Relaxed point defects in HfTiO4 (P2/c)

Each is one defect in a periodic cell, named by the atoms that it adds and removes. Nearby atoms may have rearranged, and its site needn't be the most stable one. Unless it was free, the lattice is the bulk crystal's, which may come from another functional.

One interstitial H atom (HHf16O64Ti16, charge -3, atomic moments summing to 1.8 μB), loosely relaxed in r2SCAN:
97
Lattice="9.5364 -5.533 -0.1622 -9.5364 -5.533 0.1622 0.3486 -5.533 -10.0738" pbc="T T T"
O -0.707 -11.684 -9.754
O 4.021 -11.656 -9.791
O -0.693 -6.124 -9.81
O -5.448 -11.659 -9.73
O -0.955 -14.512 -9.635
O -0.924 -8.92 -9.587
O 3.812 -8.913 -9.644
O -5.686 -8.943 -9.516
Ti 5.03 -10.127 -8.855
Ti 0.316 -15.636 -8.836
Hf -2.084 -12.841 -8.802
Hf 2.707 -12.845 -8.817
Ti -4.4 -10.148 -8.757
Ti 0.31 -10.138 -8.826
Hf -2.085 -7.174 -8.79
Hf 2.718 -7.182 -8.841
O 6.325 -8.951 -8.124
O 1.543 -8.922 -8.063
O 1.587 -14.517 -8.016
O -3.187 -8.914 -7.994
O 1.333 -11.679 -7.885
O 6.069 -11.661 -7.905
O -3.41 -11.669 -7.843
O 1.322 -6.122 -7.839
O -5.565 -10.539 -7.282
O 3.922 -10.522 -7.292
O -0.87 -5.016 -7.329
O -0.786 -10.503 -7.248
O 3.712 -7.706 -7.165
O -0.972 -13.259 -7.101
O -1.03 -7.683 -7.081
O -5.776 -7.745 -6.947
Hf 7.389 -9.384 -6.407
Hf 2.608 -9.306 -6.35
Ti 0.226 -12.049 -6.285
Hf -2.13 -9.347 -6.287
Ti 0.194 -6.469 -6.281
Ti 4.992 -6.452 -6.311
Ti -4.563 -6.513 -6.198
Hf -6.841 -9.513 -6.073
O 6.338 -7.7 -5.745
O 1.478 -13.231 -5.542
O -3.284 -7.672 -5.469
O 1.443 -7.646 -5.505
O 1.258 -10.485 -5.381
O 5.996 -10.474 -5.435
O 1.051 -4.855 -5.411
O -3.488 -10.46 -5.338
O 3.451 -5.764 -5.086
O -0.893 -11.653 -4.716
O 3.692 -8.812 -4.653
O -0.962 -6.084 -4.736
O -1.087 -8.92 -4.555
O -5.678 -6.06 -4.64
O -1.168 -3.352 -4.503
O -5.85 -8.865 -4.433
H 5.099 -6.693 -4.086
Ti 4.896 -10.108 -3.869
Hf 7.134 -7.164 -3.928
Ti 0.185 -10.104 -3.793
Hf 2.598 -7.179 -3.823
Ti 0.074 -4.557 -3.774
Ti -4.616 -10.364 -3.702
Hf -6.974 -7.29 -3.692
Hf -2.287 -7.283 -3.712
O 1.433 -8.892 -3.057
O 6.108 -8.811 -3.089
O -3.406 -8.861 -2.969
O 1.362 -3.396 -3.01
O 1.211 -11.641 -2.856
O 1.135 -6.129 -2.867
O -3.589 -6.058 -2.765
O 6.313 -5.752 -2.592
O -0.799 -10.396 -2.167
O -0.996 -4.951 -2.186
O 3.757 -4.95 -2.244
O 3.54 -7.683 -2.074
O -5.732 -4.945 -2.136
O -1.202 -2.098 -2.074
O -1.203 -7.697 -2.022
O -5.972 -7.677 -1.933
Hf -2.421 -9.505 -1.322
Hf 2.445 -9.354 -1.317
Ti 0.039 -6.513 -1.276
Ti 4.819 -6.433 -1.339
Hf 2.417 -3.813 -1.282
Ti 0.072 -0.951 -1.306
Ti -4.697 -6.507 -1.2
Hf -2.343 -3.763 -1.227
O 6.09 -7.7 -0.552
O 1.28 -7.701 -0.481
O 1.308 -2.142 -0.492
O -3.483 -7.735 -0.448
O 1.139 -10.525 -0.277
O -3.654 -4.979 -0.273
O 1.052 -4.959 -0.333
O 5.841 -4.99 -0.255

One interstitial H atom (HHf16O64Ti16, charge -2, atomic moments summing to 0.9 μB), loosely relaxed in r2SCAN:
97
Lattice="9.5364 -5.533 -0.1622 -9.5364 -5.533 0.1622 0.3486 -5.533 -10.0738" pbc="T T T"
O 4.074 -11.607 -9.973
O -0.788 -11.576 -9.806
O 3.815 -8.899 -9.683
O -0.699 -6.09 -9.742
O -0.917 -14.409 -9.589
O -5.529 -11.613 -9.631
O -0.94 -8.898 -9.566
O -5.697 -8.854 -9.455
Ti 5.073 -10.134 -8.931
Ti 0.312 -15.602 -8.787
Ti 0.294 -10.103 -8.761
Hf 2.684 -7.284 -8.84
Hf -2.055 -7.225 -8.774
Hf -2.071 -12.755 -8.745
Hf 2.779 -12.616 -8.749
Ti -4.477 -10.077 -8.706
O 6.346 -8.896 -8.181
O 1.563 -14.425 -8.044
O 6.142 -11.602 -7.971
O 1.573 -8.96 -7.992
O -3.21 -8.903 -7.976
O 1.152 -11.728 -7.906
O 1.35 -6.103 -7.878
O -3.45 -11.644 -7.766
O 3.582 -10.84 -7.66
O -0.859 -10.49 -7.221
O -0.794 -4.931 -7.204
O -5.584 -10.528 -7.136
O 3.788 -7.759 -7.139
O -1.002 -7.662 -7.059
O -1.083 -13.24 -7.007
O -5.771 -7.716 -6.931
Hf 7.262 -9.432 -6.424
Ti 4.994 -6.489 -6.365
Ti 0.17 -12.027 -6.283
H 4.866 -9.912 -6.265
Hf 2.767 -9.439 -6.304
Ti 0.285 -6.505 -6.289
Hf -6.895 -9.31 -6.192
Hf -2.202 -9.301 -6.218
Ti -4.564 -6.231 -6.213
O 6.195 -7.762 -5.587
O 1.532 -7.709 -5.562
O 1.447 -13.2 -5.516
O -3.327 -7.711 -5.48
O 1.259 -10.47 -5.36
O -3.506 -10.529 -5.273
O 1.313 -4.97 -5.335
O -3.146 -5.283 -4.94
O 3.9 -6.115 -4.802
O -0.898 -11.635 -4.691
O -0.709 -6.193 -4.665
O -5.684 -6.084 -4.577
O -1.115 -3.419 -4.572
O -1.12 -8.89 -4.53
O 3.605 -8.889 -4.5
O -5.887 -8.909 -4.437
Hf 7.3 -7.276 -3.892
Ti 0.136 -10.066 -3.79
Ti 4.9 -10.119 -3.818
Hf 2.503 -7.203 -3.823
Hf -2.341 -7.076 -3.831
Ti 0.151 -4.578 -3.8
Ti -4.618 -10.074 -3.706
Hf -7.046 -7.228 -3.634
O 6.161 -8.897 -3.054
O 1.345 -8.863 -2.977
O -3.4 -8.848 -2.957
O 1.38 -3.363 -3.002
O 5.976 -6.076 -2.942
O 1.15 -11.615 -2.822
O 1.23 -6.031 -2.745
O -3.631 -6.065 -2.608
O 3.83 -4.926 -2.322
O -0.968 -10.442 -2.191
O -0.969 -4.931 -2.235
O -1.229 -7.605 -2.053
O 3.579 -7.645 -2.111
O -5.766 -4.914 -2.071
O -1.187 -2.137 -2.013
O -5.997 -7.672 -1.917
Ti 4.869 -6.477 -1.383
Hf -2.33 -9.277 -1.255
Hf 2.422 -9.276 -1.252
Hf 2.423 -3.879 -1.304
Ti 0.042 -6.481 -1.241
Hf -2.331 -3.875 -1.193
Ti 0.047 -0.918 -1.247
Ti -4.773 -6.477 -1.121
O 6.092 -7.673 -0.584
O 1.283 -2.137 -0.483
O -3.492 -7.651 -0.382
O 1.316 -7.608 -0.442
O 5.873 -4.924 -0.428
O 1.062 -10.441 -0.308
O 1.058 -4.931 -0.258
O -3.735 -4.928 -0.178

One interstitial H atom (HHf40O160Ti40, charge +1), loosely relaxed in r2SCAN:
241
Lattice="-9.3621 11.0659 -4.8747 -9.3621 -11.0659 -4.8747 -14.479 0 5.2801" pbc="T T T"
Ti -18.879 0.77 -8.581
Hf -16.377 -1.701 -8.527
O -17.755 -0.572 -7.553
O -17.688 2.209 -7.646
O -22.522 -0.578 -7.452
H -18.499 2.692 -7.313
O -15.116 -4.967 -7.003
O -15.145 0.576 -7.003
O -19.912 0.533 -6.947
O -15.337 -2.15 -6.811
O -24.652 0.565 -6.844
O -19.985 3.341 -6.77
O -15.357 3.378 -6.822
O -20.103 -2.168 -6.73
Hf -11.707 -3.832 -6.092
Hf -11.707 1.698 -6.089
Ti -14.09 4.573 -6.052
Hf -11.707 7.213 -6.094
Ti -14.085 -6.492 -6.049
Hf -16.473 -3.838 -6.01
Ti -18.862 -0.968 -5.962
Ti -14.09 -0.958 -6.04
Hf -21.234 -3.85 -5.912
Ti -23.629 -0.963 -5.882
Hf -21.234 1.68 -5.912
Hf -16.429 1.705 -5.943
Ti -18.838 4.653 -5.914
O -12.83 -7.685 -5.281
O -12.846 -2.148 -5.28
O -12.85 3.379 -5.282
O -17.609 -2.148 -5.204
O -17.598 3.403 -5.193
O -13.058 -4.964 -5.097
O -22.379 -2.158 -5.121
O -13.068 0.572 -5.093
O -22.346 3.379 -5.144
O -13.071 6.094 -5.097
O -17.829 -4.964 -5.016
O -27.148 -2.146 -5.034
O -17.842 0.584 -5.035
O -17.826 6.126 -4.998
O -22.594 0.562 -4.93
O -27.379 0.581 -4.843
O -10.423 -6.117 -4.552
O -10.436 -0.566 -4.565
O -10.439 4.963 -4.57
O -10.462 10.439 -4.596
O -15.198 -6.099 -4.486
O -15.22 -0.545 -4.491
O -15.213 4.972 -4.492
O -10.656 -8.958 -4.385
O -19.975 -6.092 -4.405
O -10.653 -3.386 -4.374
O -19.977 -0.557 -4.414
O -10.659 2.154 -4.375
O -19.978 4.982 -4.393
O -10.663 7.672 -4.382
O -15.417 -3.377 -4.297
O -24.748 -0.558 -4.326
O -15.414 2.165 -4.271
O -15.421 7.692 -4.289
O -20.187 -3.371 -4.211
O -29.517 -0.553 -4.241
O -20.184 2.161 -4.213
O -24.96 -3.371 -4.122
O -24.958 2.158 -4.13
O -29.779 2.165 -4.002
Hf -7.026 -1.691 -3.657
Hf -7.025 3.837 -3.651
Hf -11.781 -7.247 -3.564
Ti -9.402 -4.575 -3.611
Hf -11.782 -1.701 -3.567
Ti -9.408 0.961 -3.61
Hf -11.791 3.838 -3.568
Ti -9.409 6.487 -3.61
Hf -11.836 9.316 -3.551
Ti -14.17 -10.108 -3.529
Hf -16.549 -7.233 -3.491
Ti -18.94 -4.568 -3.454
Ti -14.17 -4.575 -3.537
Hf -16.555 -1.699 -3.487
Ti -14.154 0.947 -3.509
Hf -16.559 3.855 -3.466
Ti -14.191 6.477 -3.531
Hf -16.558 9.382 -3.485
Ti -23.713 -4.571 -3.36
Hf -21.332 -1.689 -3.41
Ti -23.718 0.958 -3.365
Ti -18.941 0.962 -3.448
Hf -21.331 3.835 -3.405
Ti -18.947 6.514 -3.416
Hf -26.102 -1.684 -3.321
Ti -28.485 0.966 -3.28
Hf -26.093 3.845 -3.328
O -12.91 -8.919 -2.756
O -12.925 -3.381 -2.766
O -8.162 -3.375 -2.846
O -12.925 2.152 -2.757
O -8.16 2.154 -2.845
O -12.932 7.672 -2.758
O -8.161 7.687 -2.848
O -17.694 -8.908 -2.68
O -17.69 -3.379 -2.687
O -8.377 -0.562 -2.654
O -17.692 2.157 -2.687
O -8.381 4.966 -2.656
O -17.699 7.7 -2.673
O -13.127 -6.106 -2.579
O -8.37 -6.092 -2.641
O -22.463 -3.376 -2.602
O -13.148 -0.57 -2.578
O -22.466 2.157 -2.61
O -13.155 4.962 -2.573
O -22.465 7.685 -2.604
O -17.906 -6.096 -2.499
O -27.237 -3.37 -2.522
O -17.916 -0.565 -2.505
O -27.242 2.161 -2.522
O -17.924 4.977 -2.491
O -22.681 -6.097 -2.402
O -22.687 -0.562 -2.411
O -22.682 4.967 -2.412
O -27.467 -0.553 -2.327
O -27.456 4.971 -2.332
O -5.765 -4.978 -2.15
O -5.753 0.563 -2.134
O -10.527 6.091 -2.05
O -15.28 -4.975 -1.972
O -10.52 -4.967 -2.038
O -15.29 0.562 -1.964
O -10.522 0.566 -2.046
O -15.304 6.089 -1.97
O -20.052 -4.966 -1.893
O -10.738 -2.155 -1.853
O -5.972 -2.154 -1.941
O -20.059 0.566 -1.893
O -10.741 3.378 -1.854
O -5.969 3.378 -1.938
O -20.058 6.107 -1.876
O -15.502 -7.692 -1.773
O -24.822 -4.965 -1.791
O -15.504 -2.156 -1.775
O -24.833 0.564 -1.807
O -15.507 3.377 -1.764
O -24.832 6.089 -1.814
O -15.51 8.909 -1.772
O -20.276 -7.687 -1.679
O -20.279 -2.154 -1.698
O -20.278 3.38 -1.695
O -20.277 8.914 -1.691
O -25.048 -7.687 -1.616
O -25.051 -2.15 -1.611
O -25.049 3.375 -1.613
Ti -4.723 -0.955 -1.176
Hf -11.883 -3.837 -1.053
Hf -7.096 -3.823 -1.14
Ti -9.489 -0.956 -1.092
Hf -7.109 1.693 -1.132
Ti -9.492 4.573 -1.091
Hf -16.645 -9.374 -0.969
Ti -19.009 -6.486 -0.95
Ti -14.255 -6.494 -1.017
Hf -16.636 -3.844 -0.976
Ti -14.263 -0.958 -1.004
Hf -16.646 1.693 -0.97
Hf -11.869 1.698 -1.041
Ti -14.259 4.572 -1.002
Hf -16.643 7.233 -0.96
Hf -21.416 -9.361 -0.874
Hf -21.41 -3.841 -0.891
Ti -19.032 -0.96 -0.938
Hf -21.417 1.693 -0.892
Ti -19.034 4.572 -0.923
Hf -21.424 7.226 -0.887
Ti -19.035 10.112 -0.927
Ti -23.801 -6.498 -0.846
Ti -23.8 -0.96 -0.847
Ti -23.799 4.57 -0.85
O -3.486 -2.167 -0.416
O -8.241 -2.149 -0.324
O -8.243 3.379 -0.327
O -17.784 -7.686 -0.164
O -17.784 -2.157 -0.175
O -13.013 -2.154 -0.249
O -3.694 0.566 -0.221
O -17.784 3.379 -0.169
O -13.014 3.379 -0.236
O -22.553 -7.685 -0.061
O -13.232 -4.97 -0.057
O -22.555 -2.16 -0.087
O -13.236 0.571 -0.056
O -8.463 0.568 -0.13
O -22.553 3.375 -0.087
O -13.239 6.098 -0.05
O -22.554 8.908 -0.089
O -17.99 -4.968 0.024
O -18.001 0.561 0.021
O -18.001 6.099 0.029
O -22.779 -10.522 0.096
O -22.754 -4.98 0.123
O -22.771 0.563 0.107
O -22.775 6.095 0.106
O -5.838 -0.562 0.386
O -15.368 -6.105 0.546
O -10.607 -0.558 0.471
O -20.136 -6.072 0.611
O -20.146 -0.564 0.626
O -15.379 -0.561 0.552
O -6.051 2.155 0.581
O -20.147 4.969 0.635
O -15.379 4.976 0.556
O -15.595 -3.379 0.738
O -10.827 -3.374 0.663
O -15.597 2.159 0.744
O -10.825 2.161 0.672
O -20.361 -3.37 0.82
O -20.366 2.154 0.82
O -20.367 7.69 0.824
Ti -9.579 0.963 1.434
Ti -14.349 -4.575 1.504
Hf -16.742 -1.694 1.535
Hf -11.946 -1.705 1.458
Ti -14.352 0.972 1.502
Hf -16.736 3.848 1.542
Hf -11.962 3.841 1.475
Hf -21.468 -7.156 1.605
Ti -19.109 -4.559 1.58
Ti -19.124 0.956 1.579
Ti -19.118 6.494 1.589
O -17.872 -3.373 2.349
O -17.879 2.163 2.338
O -13.104 2.153 2.287
O -13.322 -0.58 2.439
O -8.553 -0.558 2.391
O -18.083 -0.559 2.544
O -18.086 4.975 2.546
O -10.703 0.574 2.997
O -15.46 0.56 3.073
O -15.679 -2.171 3.243
Ti -14.412 -0.996 3.952
Hf -16.837 1.7 4.04

One interstitial H atom (HHf40O160Ti40, charge -1), relaxed in r2SCAN:
241
Lattice="-9.3621 11.0659 -4.8747 -9.3621 -11.0659 -4.8747 -14.479 0 5.2801" pbc="T T T"
Hf -16.368 -1.668 -8.495
Ti -18.801 1.001 -8.426
O -17.544 2.182 -7.69
O -22.508 -0.568 -7.455
O -17.746 -0.55 -7.507
O -15.112 -4.961 -7.017
O -15.132 0.561 -7.029
O -19.898 0.576 -6.874
O -15.324 -2.162 -6.809
O -24.638 0.583 -6.838
O -15.329 3.391 -6.842
O -20.101 -2.15 -6.725
Ti -14.075 -6.48 -6.057
Ti -14.073 -0.951 -6.066
Ti -14.1 4.588 -6.052
Hf -16.468 -3.849 -6.01
Ti -18.862 -0.952 -5.954
Hf -16.468 1.7 -6.01
Ti -18.834 4.59 -5.969
Hf -21.228 -3.834 -5.909
Ti -23.61 -0.953 -5.882
Hf -21.242 1.736 -5.905
O -12.844 -7.69 -5.291
O -12.834 -2.15 -5.294
O -12.834 3.396 -5.285
O -17.61 -2.162 -5.21
O -17.605 3.39 -5.179
O -13.054 -4.961 -5.095
O -27.147 -2.151 -5.063
O -22.361 -2.137 -5.108
O -13.034 0.574 -5.144
O -22.376 3.413 -5.107
O -13.044 6.097 -5.079
O -17.823 -4.962 -5.001
O -17.802 0.56 -4.99
O -17.847 6.131 -5.026
O -22.587 0.584 -4.929
O -27.327 0.554 -4.829
O -10.428 -6.105 -4.564
O -10.426 -0.566 -4.564
O -10.406 4.97 -4.568
O -15.202 -6.08 -4.49
O -15.188 -0.551 -4.512
O -15.211 4.962 -4.482
O -10.441 10.499 -4.536
O -10.683 -8.911 -4.37
O -19.976 -6.088 -4.41
O -10.644 -3.384 -4.395
O -19.945 -0.567 -4.386
O -10.645 2.162 -4.386
O -19.977 4.999 -4.411
O -10.663 7.679 -4.365
O -15.423 -3.365 -4.299
O -29.517 -0.564 -4.271
O -24.727 -0.55 -4.326
O -15.39 2.182 -4.331
O -15.413 7.685 -4.295
O -20.179 -3.369 -4.199
O -20.169 2.175 -4.202
O -24.954 -3.359 -4.138
O -29.769 2.116 -4.095
O -24.949 2.178 -4.137
Hf -7.018 3.854 -3.655
Hf -11.8 -7.22 -3.573
Ti -9.401 -4.582 -3.612
Hf -11.767 -1.717 -3.583
Hf -7.035 -1.692 -3.645
Ti -14.133 1.004 -3.596
Ti -9.403 0.965 -3.611
Hf -11.776 3.852 -3.575
Ti -9.395 6.506 -3.62
Hf -11.805 9.348 -3.563
Ti -14.171 -10.103 -3.533
Hf -16.555 -7.212 -3.489
Ti -14.177 -4.558 -3.524
Hf -16.566 -1.667 -3.525
Ti -18.97 6.537 -3.457
Ti -14.171 6.482 -3.531
Hf -16.536 9.374 -3.498
Ti -23.707 -4.554 -3.369
Ti -18.934 -4.571 -3.436
Hf -26.109 -1.673 -3.354
Hf -21.303 -1.673 -3.384
Ti -23.706 0.976 -3.369
Ti -18.915 0.978 -3.412
Hf -16.554 3.81 -3.444
Hf -21.308 3.861 -3.399
Ti -28.498 0.978 -3.326
Hf -26.104 3.861 -3.34
O -12.928 -8.905 -2.759
O -12.91 -3.385 -2.78
O -8.156 -3.381 -2.85
O -12.891 2.158 -2.775
O -8.162 2.166 -2.847
O -8.149 7.701 -2.846
O -17.657 -8.896 -2.697
O -8.358 -6.104 -2.662
O -17.693 -3.362 -2.667
O -8.387 -0.561 -2.655
O -8.369 4.988 -2.651
O -17.688 7.694 -2.688
O -12.929 7.682 -2.748
O -13.161 -6.093 -2.574
O -22.459 -3.359 -2.6
O -13.127 -0.563 -2.607
O -17.644 2.118 -2.645
O -22.463 2.178 -2.602
O -13.143 4.962 -2.574
O -17.929 -6.105 -2.502
O -27.234 -3.369 -2.54
O -17.894 -0.563 -2.467
O -27.243 2.176 -2.537
O -17.92 4.966 -2.503
O -22.681 -6.069 -2.409
O -27.466 -0.566 -2.352
O -22.684 -0.55 -2.413
O -22.658 5.022 -2.419
O -27.433 5 -2.326
O -10.515 -4.957 -2.056
O -5.716 -4.931 -2.112
O -15.209 0.617 -2.071
O -5.754 0.573 -2.122
O -15.293 -4.925 -1.95
O -10.519 0.58 -2.036
O -15.291 6.09 -1.97
O -10.518 6.105 -2.049
O -10.738 -7.666 -1.86
O -20.058 -4.961 -1.879
O -10.723 -2.147 -1.862
O -5.972 -2.142 -1.938
O -20.085 0.553 -1.91
O -10.731 3.377 -1.855
O -5.969 3.391 -1.94
O -20.055 6.129 -1.88
O -15.504 -7.66 -1.769
O -24.829 -4.963 -1.812
O -15.496 -2.128 -1.816
O -24.825 0.584 -1.811
O -15.48 3.355 -1.752
O -24.813 6.129 -1.812
O -15.491 8.918 -1.777
O -20.299 -7.685 -1.7
O -20.265 -2.151 -1.676
O -20.263 3.386 -1.69
O -20.318 8.99 -1.749
O -25.049 -7.696 -1.594
O -25.052 -2.136 -1.63
O -25.036 3.413 -1.631
Ti -4.707 -0.948 -1.205
Hf -7.105 -3.833 -1.134
Ti -14.27 -0.921 -1.103
Ti -9.5 -0.949 -1.067
Hf -7.105 1.711 -1.135
Ti -9.498 4.585 -1.088
Hf -21.502 -9.474 -0.991
Hf -16.643 -9.366 -0.968
Ti -14.269 -6.461 -1.008
Hf -11.863 -3.814 -1.033
Hf -11.867 1.702 -1.038
Ti -14.26 4.57 -1.01
Hf -16.639 7.237 -0.976
Ti -19.038 10.117 -0.97
Ti -23.792 -6.495 -0.852
Ti -19.058 -6.503 -0.938
Hf -21.412 -3.829 -0.887
Hf -16.649 -3.776 -0.943
Ti -23.802 -0.953 -0.857
Ti -19.011 -0.95 -0.893
Hf -16.549 1.594 -0.875
Hf -21.407 1.7 -0.896
Ti -23.78 4.605 -0.855
Ti -18.993 4.563 -0.925
Hf -21.401 7.29 -0.922
Hf -26.187 -3.833 -0.829
Hf -26.17 1.735 -0.834
Hf -26.191 7.25 -0.831
O -3.489 -2.151 -0.408
O -13.019 -2.149 -0.332
O -8.237 -2.143 -0.331
O -13.005 3.368 -0.268
O -8.242 3.391 -0.329
O -17.787 -7.68 -0.173
O -3.689 0.576 -0.232
O -17.752 3.381 -0.163
O -22.572 -7.712 -0.114
O -13.235 -4.938 -0.05
O -22.559 -2.148 -0.086
O -17.73 -2.075 -0.115
O -8.455 0.573 -0.148
O -22.545 3.405 -0.097
O -17.995 -4.937 0.016
O -13.153 0.45 0.017
O -18.149 0.667 -0.029
O -17.993 6.106 0.017
O -13.222 6.102 -0.049
O -22.553 8.936 -0.049
O -22.76 -4.976 0.106
O -22.776 0.584 0.099
O -22.756 6.14 0.087
O -22.839 -10.452 0.206
O -15.715 -0.193 0.179
O -5.822 -0.561 0.385
O -10.609 -0.572 0.505
O -15.371 4.998 0.546
O -20.13 -6.101 0.642
O -15.39 -6.046 0.556
O -20.167 -0.561 0.646
O -6.048 2.165 0.577
O -20.121 4.961 0.639
O -15.546 -3.275 0.744
O -10.856 -3.333 0.684
O -10.82 2.157 0.662
O -20.361 -3.372 0.825
O -20.393 2.17 0.833
O -15.54 2.217 0.793
O -20.357 7.704 0.802
Hf -12.146 -1.555 1.441
Ti -9.551 0.973 1.427
Ti -14.344 -4.548 1.506
H -14.356 -1.097 1.512
Ti -14.347 0.837 1.505
Hf -16.702 3.843 1.539
Hf -11.988 3.842 1.473
Hf -21.498 -7.258 1.577
Ti -19.079 -4.527 1.593
Hf -16.536 -1.555 1.568
Ti -19.137 0.973 1.582
Ti -19.118 6.496 1.572
O -13.149 2.215 2.217
O -17.832 -3.332 2.326
O -13.142 -3.274 2.267
O -17.869 2.158 2.346
O -8.519 -0.56 2.365
O -18.074 -0.57 2.507
O -18.075 4.979 2.547
O -12.973 -0.198 2.828
O -15.533 0.456 2.998
O -10.54 0.666 3.038
O -15.672 -2.149 3.347
Hf -16.824 1.701 4.048
Ti -14.417 -0.924 4.109
